Relaxed structures: amorphous SiO2/HfO2 with an oxide layer of 50% Ba and 50% Be

Each slab has the added oxide between SiO2 below and HfO2 above. Learned potentials melted, quenched and relaxed it. DFT then relaxed only its middle, for up to 12 steps.

A slab (Ba4Be4Hf24O104Si24), relaxed in r2SCAN:
160
Lattice="10.5 0 0 0 10.5 0 0 0 29" pbc="T T F"
O 4.412 6.795 5.49
O 7.144 5.593 5.591
O 6.762 8.245 5.63
O 9.366 8.758 5.638
O 7.743 0.365 5.824
O 1.712 7.989 5.82
O 1.966 5.513 6.026
Si 6.051 6.814 6.005
O 9.973 4.476 6.073
Si 2.872 6.86 6.211
Si 7.913 9.271 6.219
O 7.751 3.126 6.369
Si 8.308 4.665 6.395
O 5.55 1.588 6.5
Si 0.274 8.526 6.458
Si 7.18 1.645 6.699
Si 0.908 4.649 6.932
O 0.64 10.018 6.949
O 3.124 0.401 7.051
O 1.903 3.441 7.455
Si 4.538 0.977 7.618
O 5.881 6.712 7.617
O 10.245 7.582 7.658
O 8.402 5.485 7.792
O 3.268 7.054 7.788
Si 1.796 0.036 7.92
O 7.734 9.245 7.867
O 4.245 4.676 7.993
O 7.498 1.3 8.277
O 0.429 5.288 8.364
Si 4.544 6.226 8.375
Si 9.655 6.299 8.443
Si 3.195 3.532 8.467
O 5.365 10.351 8.468
O 4.045 2.17 8.576
O 1.057 1.199 8.815
Si 6.973 10.341 8.826
O 2.264 9.379 8.966
O 4.819 6.535 9.946
O 2.789 3.985 9.972
O 9.181 6.521 9.964
Si 0.418 1.095 10.345
Si 1.682 8.927 10.384
O 7.332 10.133 10.376
O 9.318 1.373 10.457
O 0.968 7.482 10.501
O 0.566 10.019 10.767
Si 10.111 6.945 11.204
O 2.962 8.851 11.345
Si 8.119 0.715 11.355
O 1.119 2.01 11.427
Si 3.466 3.822 11.428
Si 5.374 6.16 11.446
O 4.859 4.606 11.635
O 7.091 1.8 11.883
O 3.684 2.307 11.882
O 6.864 6.184 11.943
O 0.021 5.63 12.128
O 9.35 7.957 12.16
Be 2.261 1.888 12.383
O 2.428 4.473 12.527
O 4.556 7.137 12.528
Ba 7.961 4.049 12.731
Si 3.226 8.067 12.727
O 8.708 10.416 12.675
Si 1.371 5.558 13.044
O 2.057 7.007 13.148
Si 9.538 9.134 13.265
Ba 5.197 0.922 13.47
O 0.609 9.383 13.491
O 2.323 1.462 13.835
O 3.47 9.196 13.82
O 1.042 5.093 14.568
O 8.863 8.665 14.672
Hf 1.804 10.382 14.727
O 7.217 2.267 14.78
Ba 5.885 7.193 15.041
O 9.623 3.409 15.105
O 5.953 4.594 15.199
Si 10.303 4.757 15.642
O 9.348 6.054 15.562
O 0.134 0.522 15.664
Si 6.424 3.202 15.849
Ba 3.242 4.437 15.94
O 3.471 0.054 15.993
Hf 9.026 1.615 15.953
O 5.037 2.428 16.338
O 3.584 7.832 16.291
Hf 9.39 7.865 16.449
O 7.657 0.27 16.532
Be 3.781 9.237 16.834
Be 2.324 7.436 17.017
O 7.412 7.866 17.038
O 0.886 8.118 16.952
O 7.46 3.229 17.127
O 0.52 4.577 17.088
O 2.272 2.412 17.393
Hf 3.855 1.307 17.49
O 5.262 9.726 17.744
O 9.655 1.91 17.875
O 5.394 6.037 17.903
O 2.422 6.142 17.9
O 9.39 9.341 18.134
O 9.226 6.519 18.228
O 2.771 9.678 18.186
Hf 7.385 9.793 18.151
Hf 7.211 6.399 18.614
Hf 0.811 2.688 18.786
Hf 0.765 9.46 18.802
Hf 0.469 5.825 18.89
Hf 8.124 2.865 18.98
O 4.327 3.78 19.172
Hf 3.929 5.728 19.198
O 9.754 4.023 19.296
O 1.257 0.844 19.54
O 7.302 0.939 19.46
O 4.239 1.108 19.479
Hf 4.335 9.456 19.508
O 1.779 4.363 19.605
O 7.126 4.498 19.575
O 1.168 7.727 19.606
O 6.904 8.072 19.585
O 3.95 7.647 19.839
Be 4.519 2.549 19.984
O 0.318 2.584 21.18
O 5.564 2.586 21.204
O 0.316 6.083 21.18
O 5.563 6.085 21.203
O 0.316 9.584 21.18
O 5.563 9.584 21.204
O 2.846 2.578 21.389
O 8.091 2.587 21.388
O 2.845 6.08 21.387
O 8.09 6.084 21.388
O 2.846 9.58 21.39
O 8.088 9.585 21.39
Hf 1.731 0.829 21.668
Hf 6.976 0.836 21.685
Hf 1.731 4.329 21.665
Hf 6.976 4.335 21.686
Hf 1.73 7.83 21.665
Hf 6.976 7.834 21.686
Hf 4.311 2.578 22.787
Hf 9.568 2.584 22.768
Hf 4.31 6.079 22.785
Hf 9.568 6.083 22.767
Hf 4.311 9.579 22.787
Hf 9.567 9.583 22.768
O 0.359 0.834 23.136
O 0.361 4.331 23.136
O 0.36 7.834 23.135
O 3.163 0.829 23.208
O 5.606 0.833 23.16
O 8.42 0.837 23.203
O 3.163 4.329 23.203
O 5.606 4.333 23.161
O 8.421 4.336 23.204
O 3.163 7.828 23.203
O 5.606 7.83 23.16
O 8.421 7.834 23.202

A slab (Ba4Be4Hf24O104Si24), relaxed in r2SCAN:
160
Lattice="10.5 0 0 0 10.5 0 0 0 29" pbc="T T F"
O 4.008 6.889 5.401
O 0.987 2.714 5.539
O 1.86 5.415 5.527
O 1.375 8.033 5.585
O 0.278 0.039 5.731
O 5.607 4.732 5.771
O 6.736 7.254 5.786
O 9.162 8.438 5.939
Si 2.464 6.873 5.998
O 5.872 1.86 6.122
Si 5.41 6.345 6.095
Si 0.933 4.253 6.16
Si 0.179 8.973 6.238
O 9.908 4.815 6.266
Si 1.073 1.298 6.391
O 6.916 9.828 6.385
O 2.594 0.757 6.612
Si 6.163 3.413 6.588
O 7.766 3.491 6.607
Si 7.649 8.38 6.577
Si 6.219 0.589 7.119
Si 8.824 4.387 7.407
O 2.664 7.051 7.618
O 1.383 4.031 7.69
O 5.21 6.527 7.694
O 4.829 0.07 7.815
O 0.377 8.959 7.836
O 0.527 1.597 7.92
Si 3.307 0.58 8.067
O 5.564 3.476 8.089
O 8.032 5.595 8.086
O 7.292 1.156 8.231
O 7.77 8.082 8.187
Si 3.836 6.4 8.545
O 9.531 3.603 8.647
O 3.392 2.081 8.689
Si 0.557 3.048 8.669
O 3.46 4.846 8.667
Si 4.21 3.451 8.953
O 2.446 10.055 9.029
Si 7.941 6.799 9.157
Si 0.985 9.415 9.305
Si 7.532 1.248 9.797
O 9.303 6.697 10
O 4.073 7.124 9.967
O 9.043 1.568 10.079
O 0.905 2.688 10.223
O 6.689 6.768 10.175
O 0.411 0.02 10.336
O 0.847 8.147 10.29
O 6.995 10.332 10.344
O 6.784 2.49 10.506
O 4.403 3.288 10.587
Si 10.425 1.451 10.831
Si 5.373 7.21 10.997
Si 10.165 7.425 11.178
Si 5.556 2.534 11.538
O 5.49 8.697 11.659
Si 6.309 10.114 11.794
O 5.339 0.96 12.008
Ba 2.48 4.565 12.144
O 5.031 6.067 12.081
O 8.979 8.123 12.069
O 0.532 6.517 12.173
O 10.226 1.57 12.409
O 10.427 4.159 12.668
O 5.736 3.541 12.761
O 7.521 10.115 12.858
Be 10.331 5.591 13.194
Si 5.37 5.073 13.38
Si 0.059 2.774 13.471
Si 8.604 8.951 13.456
O 1.61 2.541 13.875
O 9.995 9.469 14.058
O 3.993 4.877 14.151
O 6.646 5.556 14.154
O 10.193 5.961 14.641
O 7.677 8.469 14.713
O 9.641 2.831 14.8
O 3.98 1.53 14.962
Ba 1.859 8.36 15.012
O 4.513 9.301 15.042
Be 4.866 0.315 15.097
Be 7.165 5.893 15.539
Ba 8.855 0.512 15.714
Hf 2.267 1.96 15.74
O 6.268 0.48 15.797
Hf 9.915 4.61 15.973
Hf 6.166 8.923 16.119
Ba 5.773 3.164 16.234
O 7.97 4.757 16.209
O 1.361 0.296 16.342
O 1.263 3.64 16.434
O 6.413 6.893 16.453
O 1.668 6.266 16.722
O 3.389 2.563 17.44
O 4.427 5.149 17.584
Hf 2.526 4.604 17.735
O 4.74 8.474 17.728
O 9.973 8.707 17.836
O 9.904 1.52 17.856
O 9.943 5.411 17.888
O 7.346 9.372 17.923
Hf 5.499 6.664 18.244
Hf 0.741 7.053 18.281
O 1.969 8.677 18.302
Hf 0.685 10.411 18.251
O 7.641 3.45 18.799
O 7.354 6.73 19.155
O 2.073 6.023 19.306
Hf 8.518 8.643 19.27
O 2.172 0.421 19.382
Hf 8.849 2.021 19.422
Hf 8.626 5.141 19.364
Hf 3.651 9.028 19.381
Hf 3.573 2.026 19.458
O 2.26 3.633 19.58
O 9.635 10.433 19.846
O 4.696 0.151 19.865
O 9.849 7.012 19.903
O 4.893 3.316 19.995
O 9.916 3.548 19.968
O 4.583 7.256 19.951
Be 2.401 4.971 20.355
O 8.661 1.774 21.547
O 8.664 5.276 21.544
O 8.66 8.785 21.545
O 3.41 1.771 21.559
O 3.41 5.27 21.559
O 3.406 8.778 21.559
O 0.693 5.273 21.747
O 5.938 5.275 21.745
O 5.936 8.775 21.746
O 0.692 1.775 21.75
O 5.938 1.772 21.753
O 0.69 8.777 21.752
Hf 4.822 0.024 22.042
Hf 10.076 0.027 22.032
Hf 4.825 3.523 22.039
Hf 10.078 3.523 22.03
Hf 4.824 7.024 22.04
Hf 10.079 7.024 22.028
Hf 2.162 1.772 23.145
Hf 7.416 1.773 23.135
Hf 2.161 5.27 23.143
Hf 7.415 5.275 23.129
Hf 2.16 8.774 23.145
Hf 7.413 8.775 23.131
O 3.458 0.023 23.52
O 8.71 0.027 23.508
O 3.458 3.52 23.515
O 8.709 3.526 23.5
O 3.459 7.023 23.515
O 8.711 7.027 23.497
O 1.014 0.025 23.566
O 6.268 0.022 23.564
O 1.014 3.524 23.566
O 6.269 3.528 23.56
O 1.017 7.021 23.561
O 6.27 7.026 23.559

A slab (Ba4Be4Hf24O104Si24), relaxed in r2SCAN:
160
Lattice="10.5 0 0 0 10.5 0 0 0 29" pbc="T T F"
O 7.545 0.778 5.475
O 10.329 0.141 5.591
O 1.851 8.677 5.703
O 4.796 1.503 5.819
O 2.401 5.958 5.921
O 2.276 0.732 5.969
O 6.737 3.185 5.987
Si 8.825 0.057 6.204
Si 6.364 1.635 6.232
O 4.416 7.71 6.204
O 8.548 8.969 6.199
Si 1.202 10.078 6.297
O 6.147 5.694 6.399
Si 2.773 7.508 6.357
O 2.776 3.269 6.479
Si 3.366 1.736 6.586
O 0.393 4.509 6.935
Si 2.027 4.667 6.889
Si 6.69 4.343 7.1
O 9.346 6.672 7.14
Si 5.548 6.995 7.161
Si 8.456 7.984 7.465
O 8.212 4.478 7.642
O 8.913 0.657 7.736
O 6.854 7.806 7.673
O 6.475 1.238 7.815
Si 9.656 5.201 7.751
O 0.888 9.844 7.887
O 2.497 7.604 7.956
O 3.584 1.217 8.102
O 5.593 3.934 8.242
O 2.55 5.073 8.377
O 4.798 6.534 8.521
Si 7.773 1.135 8.798
O 9.142 8.653 8.769
Si 3.217 6.475 8.867
Si 0.05 9.358 9.189
O 10.115 5.268 9.298
O 7.58 2.548 9.556
Si 6.023 3.124 9.637
Si 3.572 1.181 9.718
O 7.439 10.431 9.817
O 10.268 0.175 10.123
O 4.969 1.969 10.105
O 1.079 8.511 10.102
O 3.324 10.087 10.154
O 2.407 2.111 10.381
O 3.2 7.157 10.372
Si 2.577 8.699 10.688
O 6.157 4.261 10.795
Si 10.086 5.088 10.904
O 1.008 4.347 11.227
O 8.86 4.098 11.371
Si 7.555 9.986 11.376
Si 1.649 2.893 11.604
Si 10.156 0.56 11.711
O 9.829 6.46 11.663
O 8.102 8.527 11.68
Si 7.364 4.456 11.913
Be 8.417 7.061 11.853
O 8.572 0.613 12.028
O 0.372 1.975 12.007
O 6.057 10.137 12.007
O 7.297 6.024 12.332
O 2.634 8.72 12.309
O 0.352 9.949 12.631
O 2.656 3.215 12.826
Ba 4.502 6.027 12.988
O 6.996 3.481 13.129
Si 1.531 9.197 13.45
Si 5.763 10.043 13.603
O 4.664 0.659 14.046
O 5.49 8.494 14.028
O 0.873 7.978 14.243
O 7.067 0.123 14.376
Hf 6.469 2.126 14.537
O 2.184 10.228 14.519
Ba 9.698 4.264 14.691
Hf 2.763 2.992 14.844
O 3.444 7.281 14.944
O 4.858 3.384 14.952
O 0.883 2.349 15.115
Be 3.666 0.144 15.253
O 8.199 2.437 15.363
Ba 8.487 8.505 15.417
Si 4.753 8.078 15.529
O 2.393 4.695 15.72
Hf 1.648 7.309 16.048
O 9.595 0.313 16.051
O 3.115 1.415 16.125
O 10.379 6.382 16.122
Hf 1.019 0.634 16.18
O 5.847 7.092 16.18
O 4.313 9.489 16.164
Be 5.215 3.28 16.476
O 6.106 2.014 16.685
O 8.054 4.987 16.872
O 1.193 9.106 16.864
Hf 8.111 1.296 17.051
O 4.73 4.374 17.417
O 7.511 9.915 17.406
O 2.93 6.853 17.595
O 0.601 4.265 17.715
Hf 2.726 4.672 17.846
Hf 6.415 5.707 17.811
Hf 9.628 5.786 17.958
O 0.805 0.934 18.197
O 8.025 7.097 18.239
Ba 4.253 0.951 18.569
O 8.759 2.312 18.633
O 0.285 7.296 18.626
O 2.428 2.959 18.86
Hf 0.708 9.162 18.892
O 5.512 7.168 18.992
Hf 0.429 2.807 19.08
Hf 7.539 8.854 19.092
O 6.676 4.465 19.374
Hf 3.668 7.337 19.489
O 2.64 9.267 19.503
Be 7.994 3.576 19.586
O 9.448 4.46 19.615
O 9.383 9.708 19.55
O 2.715 5.534 19.665
O 5.992 9.906 19.665
O 0.787 3.271 21.224
O 4.289 3.271 21.221
O 7.791 3.273 21.219
O 0.78 8.522 21.216
O 4.29 8.521 21.216
O 7.8 8.523 21.216
O 0.788 0.549 21.411
O 4.289 0.546 21.412
O 7.791 0.549 21.408
O 0.786 5.797 21.413
O 4.287 5.796 21.413
O 7.788 5.799 21.408
Hf 2.535 4.682 21.706
Hf 6.038 4.683 21.703
Hf 9.536 4.68 21.704
Hf 2.536 9.935 21.7
Hf 6.041 9.934 21.698
Hf 9.539 9.93 21.702
Hf 0.788 2.015 22.806
Hf 4.289 2.018 22.803
Hf 7.791 2.016 22.802
Hf 0.785 7.269 22.801
Hf 4.288 7.268 22.8
Hf 7.79 7.268 22.799
O 2.538 0.869 23.227
O 6.04 0.869 23.226
O 9.538 0.865 23.229
O 2.538 3.311 23.179
O 6.04 3.31 23.174
O 9.534 3.308 23.178
O 2.537 6.122 23.228
O 6.038 6.121 23.227
O 9.535 6.117 23.229
O 2.534 8.562 23.168
O 6.041 8.561 23.168
O 9.539 8.56 23.179

A slab (Ba4Be4Hf24O104Si24), relaxed in r2SCAN:
160
Lattice="10.5 0 0 0 10.5 0 0 0 29" pbc="T T F"
O 3.939 5.173 5.484
O 6.318 6.711 5.461
O 8.316 8.392 5.64
O 1.421 1.264 5.715
O 9.181 1.003 5.781
O 1.202 4.577 5.78
O 3.978 0.631 5.916
O 5.67 9.144 5.948
O 0.269 9.429 5.916
O 8.992 4.563 5.978
O 10.44 6.802 5.987
O 6.534 1.057 6.14
Si 5.37 5.598 6.153
Si 6.825 8.054 6.223
Si 0.126 0.5 6.299
O 6.305 4.277 6.309
Si 9.786 8.22 6.346
Si 2.709 4.539 6.372
Si 10.389 5.257 6.46
Si 5.329 0.082 6.59
Si 2.78 1.459 6.584
O 3.137 3.019 6.669
Si 7.97 1.132 6.863
Si 7.769 4.099 6.968
O 8.038 2.604 7.498
O 4.993 6.322 7.554
O 2.613 5.385 7.756
O 0.086 0.824 7.911
O 7.034 8.044 7.851
O 9.595 8.329 7.962
O 8.042 10.459 7.975
O 2.591 0.856 8.085
O 10.423 5.112 8.095
O 5.168 0.045 8.213
O 7.86 4.992 8.317
Si 8.206 8.943 8.54
Si 3.793 6.082 8.597
Si 1.27 0.757 9.012
O 3.03 7.491 9.061
Si 9.235 4.966 9.187
O 1.434 9.747 9.63
Si 4.849 0.284 9.807
O 1.441 2.098 9.886
O 4.201 5.417 10.029
O 9.586 3.679 10.069
O 8.072 8.6 10.111
O 4.045 1.664 10.211
O 9.243 6.255 10.209
Si 2.603 8.66 10.175
O 6.668 6.184 10.326
O 3.993 9.53 10.341
O 6.222 0.466 10.691
Si 7.935 7.101 10.788
Si 2.662 1.97 10.982
Si 5.336 5.803 11.191
Ba 1.281 5.495 11.404
O 7.76 2.533 11.488
O 2.075 7.94 11.509
Si 9.245 3.183 11.611
O 2.135 0.618 11.788
Si 6.806 1.318 11.949
O 10.297 1.959 11.878
O 2.575 3.23 11.963
O 5.456 4.452 12.083
O 5.098 7.044 12.178
O 7.806 7.265 12.38
O 9.479 4.431 12.555
Si 0.826 1.014 12.668
O 7.707 0.339 12.908
O 5.593 1.935 12.873
Be 6.351 7.476 12.981
O 10.424 10.248 13.196
Si 5.359 3.515 13.414
Be 2.451 3.162 13.583
Si 9.01 0.297 13.911
O 1.659 1.635 13.927
O 3.905 3.579 14.177
Ba 2.192 8.604 14.254
O 9.364 1.815 14.419
O 6.527 3.78 14.468
O 1.404 4.102 14.453
Ba 8.281 5.565 14.541
O 6.355 7.635 14.494
O 3.637 6.428 15.118
O 8.588 9.949 15.185
Hf 0.568 2.242 15.566
Ba 6.706 1.434 15.695
Hf 2.792 4.784 15.798
Hf 5.202 7.395 16.012
O 0.281 8.562 15.983
O 2.461 2.599 16.378
Be 9.643 9.719 16.352
O 3.681 8.72 16.529
O 10.41 0.749 16.742
O 1.244 5.86 16.819
O 10.337 3.463 16.965
Be 0.029 4.956 17.04
O 5.796 5.873 17.024
O 9.294 5.844 17.315
O 3.631 4.485 17.63
O 8.961 8.891 17.633
O 5.099 1.666 17.738
Hf 0.124 7.582 17.65
O 5.919 8.667 17.761
O 7.998 1.88 17.927
Hf 3.324 2.499 18.175
Hf 9.893 1.951 18.475
O 1.679 8.725 18.549
Hf 4.009 8.821 18.469
O 1.566 1.599 18.773
Hf 5.229 5.34 18.874
O 6.876 4.079 18.987
Hf 7.55 8.721 19.042
Hf 8.437 5.396 19.123
Hf 6.432 1.956 19.191
O 6.938 6.738 19.295
O 4.167 7.078 19.443
O 3.584 0.022 19.493
O 6.927 0.045 19.512
O 9.942 0.182 19.57
O 4.452 3.454 19.646
O 9.515 3.667 19.57
O 9.505 7.186 19.557
Hf 1.44 10.282 19.695
O 0.422 1.869 21.217
O 5.673 1.87 21.22
O 0.423 5.378 21.215
O 5.673 5.375 21.219
O 0.425 8.876 21.216
O 5.674 8.876 21.219
O 3.146 1.879 21.413
O 8.395 1.88 21.413
O 3.146 5.378 21.414
O 8.394 5.379 21.411
O 3.146 8.878 21.412
O 8.397 8.877 21.412
Hf 4.261 0.128 21.702
Hf 9.511 0.129 21.7
Hf 4.26 3.629 21.706
Hf 9.509 3.63 21.702
Hf 4.261 7.13 21.703
Hf 9.511 7.128 21.7
Hf 1.675 1.876 22.802
Hf 6.926 1.876 22.803
Hf 1.674 5.377 22.801
Hf 6.926 5.378 22.804
Hf 1.675 8.877 22.801
Hf 6.927 8.877 22.803
O 0.382 0.128 23.173
O 2.823 0.128 23.226
O 5.633 0.129 23.175
O 8.074 0.127 23.226
O 0.383 3.63 23.171
O 2.823 3.627 23.229
O 5.633 3.627 23.177
O 8.074 3.629 23.229
O 0.382 7.13 23.173
O 2.823 7.127 23.227
O 5.633 7.131 23.175
O 8.074 7.126 23.227

A slab (Ba4Be4Hf24O104Si24), relaxed in r2SCAN:
160
Lattice="10.5 0 0 0 10.5 0 0 0 29" pbc="T T F"
O 1.486 5.811 5.31
O 1.448 0.438 5.604
O 2.027 2.975 5.566
O 0.643 8.482 5.667
O 9.312 0.175 5.985
O 3.98 1.221 5.982
Si 1.259 4.335 6.024
O 6.756 0.891 6.147
O 10.128 4.132 6.063
Si 1.515 7.2 6.219
O 5.111 9.277 6.228
Si 0.287 9.986 6.226
Si 2.407 1.551 6.3
O 3.102 7.544 6.433
Si 5.26 0.381 6.552
Si 8.188 0.898 6.959
Si 4.492 8.036 7.111
O 7.865 5.227 7.24
O 8.543 2.497 7.286
Si 9.067 4.085 7.319
O 5.612 6.841 7.307
O 1.867 4.511 7.527
O 0.76 6.857 7.626
O 0.387 9.993 7.849
O 2.063 1.444 7.93
Si 6.961 6.324 8.105
O 5.217 0.581 8.153
O 8.077 10.421 8.304
Si 0.943 5.465 8.447
O 7.754 7.709 8.538
O 10.018 4.666 8.57
O 4.125 8.691 8.568
Si 0.948 0.635 8.851
O 6.566 5.429 9.342
Si 7.768 9.149 9.256
Si 4.861 9.972 9.261
O 10.225 1.527 9.477
O 1.724 5.834 9.801
O 6.255 9.336 9.842
O 1.625 10.498 10.169
O 8.799 9.037 10.477
O 4.124 0 10.583
Si 5.781 4.983 10.643
O 4.404 5.835 10.607
O 8.105 2.784 10.701
O 5.549 3.372 10.671
Si 9.498 1.908 10.908
Si 2.823 5.633 10.963
O 2.737 4.068 11.335
Si 2.695 0.125 11.364
Si 6.667 2.488 11.463
O 6.515 0.907 11.647
O 0.076 2.828 11.703
O 8.881 6.706 11.659
Si 9.334 8.259 11.8
O 6.747 5.349 11.88
O 0.43 8.309 11.855
O 9.117 0.769 11.964
O 2.575 6.741 12.102
O 2.628 1.538 12.162
O 2.671 9.368 12.391
Be 7.738 0.732 12.614
Si 2.715 3.101 12.611
Ba 5.815 8.842 12.631
Si 8.165 5.648 12.659
Si 1.749 8.019 12.757
O 6.645 2.993 13.037
O 9.331 4.574 13.083
O 8.624 8.799 13.142
Si 10.422 3.377 13.224
O 4.008 3.319 13.539
O 1.513 3.71 13.56
O 7.668 6.274 14.031
O 7.468 0.413 14.086
Si 5.505 3.149 14.207
Be 8.604 9.909 14.2
O 1.494 7.649 14.269
O 10.103 2.425 14.47
O 4.734 8.833 14.75
O 5.754 4.52 15.003
O 5.338 1.766 15.085
Be 6.796 5.661 15.148
O 9.494 9.999 15.411
Be 6.82 1.133 15.458
Ba 9.716 7.447 15.693
O 2.503 0.058 15.789
Ba 3.586 6.798 15.786
Hf 9.621 1.311 16.044
Hf 4.445 10.249 16.035
O 7.784 2.316 16.101
Ba 2.577 2.905 16.422
O 6.967 6.481 16.389
O 6.504 10.459 16.548
O 0.704 1.314 17.317
O 0.683 8.593 17.548
O 3.726 8.861 17.496
O 3.476 4.962 17.566
O 3.731 1.072 17.722
Hf 1.916 10.117 17.738
O 8.864 4.807 17.844
O 8.825 1.205 17.998
O 8.367 8.317 18.048
Hf 7.61 3.071 18.078
Hf 7.348 6.339 18.279
Hf 7.37 10.168 18.384
O 6.277 4.486 18.574
O 6.393 1.655 18.786
O 5.58 6.897 18.94
O 0.68 3.22 19.306
Hf 4.367 4.99 19.26
O 0.509 6.59 19.279
Hf 10.053 8.367 19.336
O 5.758 9.776 19.413
Hf 4.585 1.235 19.482
Hf 10.207 1.478 19.494
Hf 10.088 4.894 19.515
Hf 4.293 8.343 19.458
O 0.667 10.209 19.477
O 3.768 3.083 19.842
O 8.633 3.062 19.88
O 3.24 10.107 19.889
O 8.551 6.519 19.958
O 3.297 6.625 19.963
O 8.65 10.103 19.972
O 4.553 1.344 21.578
O 9.8 1.353 21.566
O 4.557 4.846 21.576
O 9.802 4.851 21.57
O 4.557 8.339 21.581
O 9.805 8.348 21.57
O 2.026 1.339 21.762
O 7.273 1.354 21.77
O 2.027 4.838 21.764
O 7.275 4.856 21.775
O 2.031 8.338 21.769
O 7.275 8.351 21.773
Hf 3.143 3.091 22.055
Hf 8.389 3.103 22.055
Hf 3.145 6.587 22.059
Hf 8.39 6.602 22.059
Hf 3.143 10.09 22.06
Hf 8.388 10.103 22.053
Hf 0.553 1.341 23.15
Hf 5.805 1.349 23.163
Hf 0.554 4.839 23.153
Hf 5.804 4.849 23.165
Hf 0.555 8.339 23.154
Hf 5.806 8.346 23.168
O 4.51 3.098 23.532
O 9.761 3.099 23.526
O 4.507 6.59 23.541
O 9.759 6.597 23.532
O 4.507 10.096 23.539
O 9.758 10.103 23.524
O 1.702 3.088 23.577
O 6.953 3.1 23.585
O 1.7 6.586 23.578
O 6.952 6.603 23.591
O 1.698 10.089 23.577
O 6.95 10.1 23.582

A slab (Ba4Be4Hf24O104Si24), relaxed in r2SCAN:
160
Lattice="10.5 0 0 0 10.5 0 0 0 29" pbc="T T F"
O 3.78 10.468 5.398
O 1.109 0.936 5.477
O 9.047 0.356 5.688
O 6.567 9.819 5.657
O 8.426 7.992 5.815
Si 2.573 0.771 6.158
Si 8.095 9.594 6.189
Si 10.237 1.318 6.312
O 10.096 2.97 6.322
O 6.473 6.124 6.314
Si 5.128 10.182 6.322
O 3.135 2.263 6.496
O 8.878 5.301 6.561
Si 7.968 6.648 6.671
O 5.051 3.951 6.842
O 5.435 1.147 7.004
O 4.681 8.892 7.208
Si 4.541 2.48 7.292
Si 9.962 4.317 7.284
Si 5.628 5.337 7.465
O 0.673 5.413 7.564
O 2.347 10.496 7.593
O 8.275 9.634 7.802
O 10.433 0.871 7.867
O 2.32 7.533 7.982
O 4.578 6.407 8.072
O 7.896 7.128 8.24
Si 3.906 7.888 8.221
O 10.276 7.886 8.445
Si 0.96 6.769 8.458
Si 1.273 0.52 8.698
O 9.624 3.639 8.731
O 6.603 4.826 8.663
Si 8.754 8.41 8.754
O 4.354 2.448 8.899
O 1.994 1.704 9.604
O 4.002 8.512 9.694
O 1.258 6.217 9.921
O 0.723 10.026 9.888
Si 3.302 2.545 10.103
O 6.603 2.635 10.051
O 5.567 0.075 10.17
Si 6.731 4.251 10.177
Si 9.502 3.596 10.338
O 8.835 8.757 10.308
O 2.754 4.002 10.586
O 8.26 4.6 10.663
Si 4.751 9.337 10.845
Si 5.87 1.488 10.922
O 9.189 2.119 10.856
Si 1.614 5.131 11.028
Si 10.244 9.348 11.037
O 0.264 4.183 11.171
O 4.316 2.027 11.308
O 5.779 4.787 11.349
O 5.782 8.328 11.58
O 0.416 8.182 11.87
O 3.727 9.911 11.96
O 9.523 10.407 12.043
O 6.981 1.145 12.088
Si 8.667 1.287 12.172
O 1.918 5.838 12.408
Ba 9.023 6.47 12.648
Si 5.742 4.85 13.041
Be 1.369 7.39 13.056
Si 5.741 7.861 13.129
O 5.145 6.374 13.26
O 9.01 1.938 13.55
Ba 2.422 3.144 13.467
O 7.276 4.874 13.557
Si 3.423 9.6 13.559
O 4.872 3.687 13.683
O 2.263 8.547 13.687
O 7.171 8.023 13.84
O 4.881 8.939 14.053
O 0.385 6.869 14.252
O 3.227 0.457 14.421
Be 8.156 4.25 14.662
O 9.775 4.41 14.744
O 0.96 1.54 15.103
Ba 5.922 1.598 15.275
Hf 9.598 2.314 15.532
Ba 0.303 9.192 15.532
Be 2.307 1.073 15.597
O 7.694 3.156 15.567
Hf 0.742 5.55 15.742
O 2.243 4.151 15.91
Hf 6.593 8.135 15.873
O 8.152 7.045 16.212
O 8.919 0.596 16.305
O 1.997 7.026 16.344
O 5.12 7.175 16.497
O 2.903 1.303 16.982
O 6.751 9.586 17.223
O 9.787 3.188 17.327
Hf 3.268 3.434 17.528
O 5.107 2.479 17.578
O 10.36 5.772 17.554
Hf 3.393 7.252 17.661
O 4.04 9.214 17.823
Be 2.957 10.394 17.76
O 4.186 5.291 17.904
O 9.463 8.745 17.878
O 1.584 9.714 17.92
Hf 8.624 6.809 18.118
Hf 8.48 0.101 18.21
O 7.642 4.856 18.407
Si 8.728 3.558 18.477
O 7.821 2.211 18.69
O 2.039 3.922 18.938
O 6.906 7.343 18.969
O 1.849 7.115 19.123
Hf 5.696 5.545 19.248
Hf 5.614 9.086 19.163
Hf 5.827 1.865 19.339
Hf 0.485 8.862 19.286
Hf 0.819 5.38 19.374
O 6.979 0.042 19.527
O 9.841 0.039 19.691
O 4.508 0.339 19.734
O 9.672 4.006 19.736
O 4.549 7.237 19.688
O 4.984 3.714 19.83
O 9.828 7.097 19.792
O 0.525 1.978 21.413
O 5.778 1.979 21.419
O 0.528 5.475 21.412
O 5.777 5.48 21.42
O 0.527 8.976 21.413
O 5.78 8.976 21.418
O 3.252 1.981 21.615
O 8.498 1.98 21.607
O 3.25 5.482 21.614
O 8.5 5.482 21.606
O 3.25 8.983 21.615
O 8.502 8.98 21.607
Hf 4.366 0.231 21.907
Hf 9.615 0.231 21.895
Hf 4.366 3.733 21.904
Hf 9.614 3.73 21.893
Hf 4.364 7.233 21.905
Hf 9.616 7.231 21.894
Hf 1.779 1.98 23
Hf 7.032 1.978 23.001
Hf 1.778 5.478 23
Hf 7.033 5.481 23.001
Hf 1.777 8.979 23.001
Hf 7.034 8.977 23.001
O 0.486 0.23 23.368
O 2.926 0.231 23.43
O 5.74 0.229 23.376
O 8.181 0.229 23.423
O 0.485 3.731 23.367
O 2.926 3.731 23.427
O 5.739 3.733 23.376
O 8.179 3.731 23.42
O 0.484 7.23 23.368
O 2.924 7.231 23.428
O 5.738 7.235 23.375
O 8.181 7.229 23.424
